Relaxed structures: I-42d MgGeAs2(100) on C2/m Al2O3(100)

1 cell of MgGeAs2(100) on 4 of Al2O3(100), with [010] along [010]; the film is strained by +1.3% and −2.3% in the plane and +0.5% along its normal. The learned potential PET-MAD placed the film on the substrate, for up to three pairs of terminations. DFT then relaxed up to 6 Å on each side of the interface, with the rest of the substrate held and the rest of the film rigid, and the same atoms of each slab alone.

The strained slab of I-42d MgGeAs2(100) alone (32 As, 16 Ge and 16 Mg atoms), relaxed in r2SCAN+rVV10:
64
Lattice="5.8057 0 0 0 11.2194 0 0 0 38.4" pbc="T T F"
Ge 1.991 1.006 7.16
Mg 2.992 5.325 8.313
As 4.804 6.992 8.566
As 2.203 10.368 8.619
As 3.881 0.99 8.787
As 1.157 3.697 8.875
Ge 5.71 5.447 10.202
Mg 3.062 8.2 10.151
Mg 0.092 10.99 10.165
Ge 2.809 2.607 10.345
As 4.311 4.026 11.611
As 1.326 6.859 11.668
As 1.508 1.203 11.799
As 4.371 9.657 11.862
Mg 5.797 2.652 13.226
Mg 2.89 5.436 13.222
Ge 5.794 8.242 13.23
Ge 2.894 11.059 13.226
As 1.441 9.652 14.567
As 4.212 1.241 14.717
As 4.471 6.844 14.72
As 1.444 4.043 14.872
Ge 2.891 2.632 16.218
Ge 5.797 5.45 16.214
Mg 2.894 8.262 16.214
Mg 5.793 11.045 16.21
As 4.344 4.043 17.555
As 1.568 1.235 17.708
As 1.309 6.851 17.706
As 4.347 9.653 17.86
Mg 5.797 2.652 19.202
Mg 2.89 5.436 19.198
Ge 5.794 8.242 19.206
Ge 2.894 11.059 19.202
As 1.441 9.652 20.543
As 4.212 1.241 20.694
As 4.471 6.844 20.696
As 1.444 4.043 20.848
Ge 2.891 2.632 22.194
Ge 5.797 5.45 22.19
Mg 2.894 8.262 22.19
Mg 5.793 11.045 22.186
As 4.344 4.043 23.531
As 1.568 1.235 23.684
As 1.309 6.851 23.682
As 4.347 9.653 23.836
Mg 5.797 2.652 25.178
Mg 2.89 5.436 25.174
Ge 5.794 8.242 25.182
Ge 2.894 11.059 25.178
As 1.458 9.65 26.544
As 4.4 6.893 26.592
As 4.259 1.226 26.712
As 1.405 4.042 26.854
Ge 5.688 5.511 28.072
Ge 2.901 2.615 28.229
Mg 2.976 8.31 28.239
Mg 0.172 11.111 28.283
Mg 0.27 2.855 29.642
As 4.08 4.394 29.574
As 0.978 7.127 29.595
As 5.075 8.97 29.74
As 1.957 1.048 29.827
Ge 5.065 7.258 31.364

The interface (64 Al, 32 As, 16 Ge, 16 Mg and 96 O atoms), relaxed in r2SCAN+rVV10:
224
Lattice="5.8057 0 0 0 11.2194 0 0 0 60.48" pbc="T T F"
O 1.452 1.139 6.513
O 4.355 1.139 6.513
O 1.451 4.311 6.538
O 4.354 4.311 6.538
O 1.452 6.749 6.513
O 4.355 6.749 6.513
O 1.451 9.92 6.538
O 4.354 9.92 6.538
Al 0 5.534 6.772
Al 2.903 5.534 6.772
Al 0 11.144 6.772
Al 2.903 11.144 6.772
Al 1.452 2.719 7.352
Al 4.355 2.719 7.352
Al 1.452 8.329 7.352
Al 4.355 8.329 7.352
O 0.001 2.703 8.367
O 2.903 2.703 8.367
O 0.001 8.312 8.367
O 2.903 8.312 8.367
O 0.001 5.559 8.591
O 2.904 5.559 8.591
O 0.001 11.168 8.591
O 2.904 11.168 8.591
Al 1.452 5.522 9.557
Al 4.355 5.522 9.557
Al 1.452 11.132 9.557
Al 4.355 11.132 9.557
Al 0.001 2.798 10.248
Al 2.904 2.798 10.248
Al 0.001 8.408 10.248
Al 2.904 8.408 10.248
O 1.452 3.965 10.341
O 4.355 3.965 10.341
O 1.452 9.575 10.341
O 4.355 9.575 10.341
O 1.452 1.454 10.446
O 4.355 1.454 10.446
O 1.452 7.064 10.446
O 4.355 7.064 10.446
O 0 2.636 12.194
O 2.903 2.636 12.194
O 0 8.245 12.194
O 2.903 8.245 12.194
O 0 0.106 12.322
O 2.903 0.106 12.322
O 0 5.715 12.322
O 2.903 5.715 12.322
Al 1.451 1.284 12.364
Al 4.354 1.284 12.364
Al 1.451 6.894 12.364
Al 4.354 6.894 12.364
Al 0 4.162 13.132
Al 2.903 4.162 13.132
Al 0 9.772 13.132
Al 2.903 9.772 13.132
O 1.451 4.113 14.114
O 4.354 4.113 14.114
O 1.451 9.723 14.114
O 4.354 9.723 14.114
O 1.451 1.406 14.223
O 4.354 1.406 14.223
O 1.451 7.016 14.223
O 4.354 7.016 14.223
Al 0 1.357 15.205
Al 2.903 1.357 15.205
Al 0 6.966 15.205
Al 2.903 6.966 15.205
Al 1.451 4.235 15.973
Al 4.354 4.235 15.973
O 0 5.413 16.015
O 2.903 5.413 16.015
Al 1.451 9.845 15.973
Al 4.354 9.845 15.973
O 0 11.023 16.015
O 2.903 11.023 16.015
O 0 2.883 16.143
O 2.903 2.883 16.143
O 0 8.493 16.143
O 2.903 8.493 16.143
O 1.451 4.061 17.896
O 4.354 4.061 17.896
O 1.451 9.671 17.896
O 4.354 9.671 17.896
O 1.451 1.531 18.024
O 4.354 1.531 18.024
O 1.451 7.141 18.024
O 4.354 7.141 18.024
Al 0 2.709 18.066
Al 2.903 2.709 18.066
Al 0 8.319 18.066
Al 2.903 8.319 18.066
Al 1.451 5.587 18.834
Al 4.354 5.587 18.834
Al 1.451 11.197 18.834
Al 4.354 11.197 18.834
O 0 5.538 19.816
O 2.903 5.538 19.816
O 0 11.148 19.816
O 2.903 11.148 19.816
O 0 2.831 19.925
O 2.903 2.831 19.925
O 0 8.441 19.925
O 2.903 8.441 19.925
Al 1.451 2.782 20.907
Al 4.354 2.782 20.907
Al 1.451 8.392 20.907
Al 4.354 8.392 20.907
Al 0 0.05 21.675
Al 2.903 0.05 21.675
O 1.451 1.228 21.717
O 4.354 1.228 21.717
Al 0 5.66 21.675
Al 2.903 5.66 21.675
O 1.451 6.838 21.717
O 4.354 6.838 21.717
O 1.451 4.308 21.845
O 4.354 4.308 21.845
O 1.451 9.918 21.845
O 4.354 9.918 21.845
O 0.001 5.49 23.592
O 2.902 5.49 23.595
O 0.005 11.094 23.6
O 2.899 11.096 23.604
O 0.004 2.973 23.716
O 2.898 2.974 23.726
O 0.002 8.586 23.708
O 2.904 8.588 23.711
Al 1.449 4.143 23.788
Al 4.356 4.138 23.785
Al 1.452 9.757 23.792
Al 4.356 9.757 23.792
Al 0.015 1.414 24.502
Al 2.89 1.415 24.514
Al 0.001 7.029 24.483
Al 2.903 7.03 24.485
O 4.36 1.357 25.44
O 1.447 1.364 25.496
O 1.451 7.002 25.459
O 4.356 7.003 25.457
O 4.36 4.276 25.65
O 1.442 4.268 25.662
O 1.453 9.834 25.683
O 4.36 9.831 25.677
Al 2.906 4.234 26.648
Al 5.799 4.23 26.674
Al 0.002 9.836 26.695
Al 2.908 9.834 26.687
Al 4.359 1.406 27.245
Al 1.454 7.015 27.272
Al 4.353 7.02 27.267
Al 1.45 1.42 27.369
O 2.924 2.634 27.394
O 2.929 0.175 27.54
O 5.793 0.18 27.545
O 5.776 2.644 27.459
O 2.902 5.801 27.518
O 5.804 5.804 27.536
O 0.003 8.248 27.536
O 2.904 8.246 27.524
As 1.68 1.806 30.147
As 3.557 3.479 30.262
Ge 5.618 2.555 31.644
Ge 2.272 5.218 31.559
Mg 2.483 11.113 31.666
Mg 0.396 7.144 31.788
As 4.455 0.831 32.944
As 3.972 6.472 32.875
As 1.312 9.253 33.076
As 1.155 3.812 33.202
Mg 2.813 2.275 34.461
Ge 2.817 7.905 34.466
Ge 5.683 10.676 34.492
Mg 5.476 5.259 34.605
As 4.24 9.292 35.837
As 1.204 0.881 35.988
As 1.463 6.484 35.99
As 4.242 3.683 36.142
Ge 5.69 2.271 37.489
Ge 2.789 5.089 37.484
Mg 5.693 7.901 37.485
Mg 2.786 10.685 37.48
As 1.337 3.682 38.825
As 4.366 0.874 38.978
As 4.107 6.491 38.976
As 1.339 9.292 39.13
Mg 2.79 2.291 40.473
Mg 5.688 5.075 40.469
Ge 2.787 7.881 40.477
Ge 5.692 10.699 40.472
As 4.24 9.292 41.814
As 1.204 0.881 41.964
As 1.463 6.484 41.966
As 4.242 3.683 42.118
Ge 5.69 2.271 43.465
Ge 2.789 5.089 43.46
Mg 5.693 7.901 43.461
Mg 2.786 10.685 43.457
As 1.337 3.682 44.801
As 4.366 0.874 44.954
As 4.107 6.491 44.952
As 1.339 9.292 45.106
Mg 2.79 2.291 46.449
Mg 5.688 5.075 46.445
Ge 5.692 10.699 46.448
Ge 2.787 7.881 46.453
As 4.24 9.292 47.79
As 1.204 0.881 47.94
As 1.463 6.484 47.942
As 4.242 3.683 48.094
Mg 2.956 10.816 49.322
Ge 2.792 5.066 49.446
Ge 5.644 2.278 49.472
Mg 5.631 7.852 49.467
As 1.509 9.363 50.766
As 1.327 3.66 50.86
As 4.496 0.814 51.047
As 3.989 6.425 51.043
Mg 2.202 1.468 52.009
Mg 0.274 5.64 52.241
Ge 2.831 8.143 52.378
Ge 0.37 10.769 52.391
As 4.935 9.078 53.761
As 0.984 7.445 53.982

The strained slab of I-42d MgGeAs2(100) alone (32 As, 16 Ge and 16 Mg atoms), relaxed in r2SCAN+rVV10:
64
Lattice="5.8057 0 0 0 11.2194 0 0 0 38.4" pbc="T T F"
As 1.677 1.866 7.197
As 3.556 3.476 7.43
Ge 5.65 2.542 8.806
Ge 2.3 5.217 8.77
Mg 2.399 0.058 8.917
Mg 0.435 7.128 9.114
As 3.982 6.463 10.132
As 4.459 0.86 10.159
As 1.33 9.302 10.301
As 1.168 3.801 10.386
Mg 2.821 2.294 11.697
Ge 2.82 7.925 11.697
Ge 5.673 10.695 11.72
Mg 5.505 5.236 11.834
As 4.234 9.313 13.071
As 1.199 0.902 13.222
As 1.458 6.505 13.224
As 4.237 3.704 13.376
Ge 5.685 2.293 14.723
Ge 2.784 5.111 14.718
Mg 5.688 7.923 14.719
Mg 2.78 10.706 14.714
As 1.332 3.704 16.059
As 4.361 0.896 16.212
As 4.102 6.512 16.21
As 1.334 9.314 16.364
Mg 2.785 2.313 17.707
Mg 5.683 5.097 17.703
Ge 2.782 7.903 17.711
Ge 5.687 10.72 17.706
As 4.234 9.313 19.047
As 1.199 0.902 19.198
As 1.458 6.505 19.2
As 4.237 3.704 19.352
Ge 5.685 2.293 20.699
Ge 2.784 5.111 20.694
Mg 5.688 7.923 20.695
Mg 2.78 10.706 20.691
As 1.332 3.704 22.035
As 4.361 0.896 22.188
As 4.102 6.512 22.186
As 1.334 9.314 22.34
Mg 2.785 2.313 23.683
Mg 5.683 5.097 23.679
Ge 2.782 7.903 23.687
Ge 5.687 10.72 23.682
As 4.234 9.313 25.023
As 1.199 0.902 25.174
As 1.458 6.505 25.176
As 4.237 3.704 25.328
Mg 2.951 10.837 26.556
Ge 5.639 2.299 26.706
Ge 2.787 5.087 26.68
Mg 5.626 7.873 26.701
As 1.504 9.385 28
As 1.322 3.681 28.094
As 4.491 0.835 28.281
As 3.984 6.447 28.277
Mg 2.197 1.49 29.243
Mg 0.269 5.661 29.475
Ge 2.825 8.164 29.612
Ge 0.365 10.791 29.625
As 4.93 9.099 30.995
As 0.979 7.467 31.216
